Relaxed crystal structures

W2B (I4/m), relaxed in PBEsol:
{"group": "I4/m", "cell": {"a": 5.544, "c": 4.738}, "sites": [["W", "8h", 0.1757, 0.6647, 0], ["B", "4e", 0, 0, 0.2244]]}
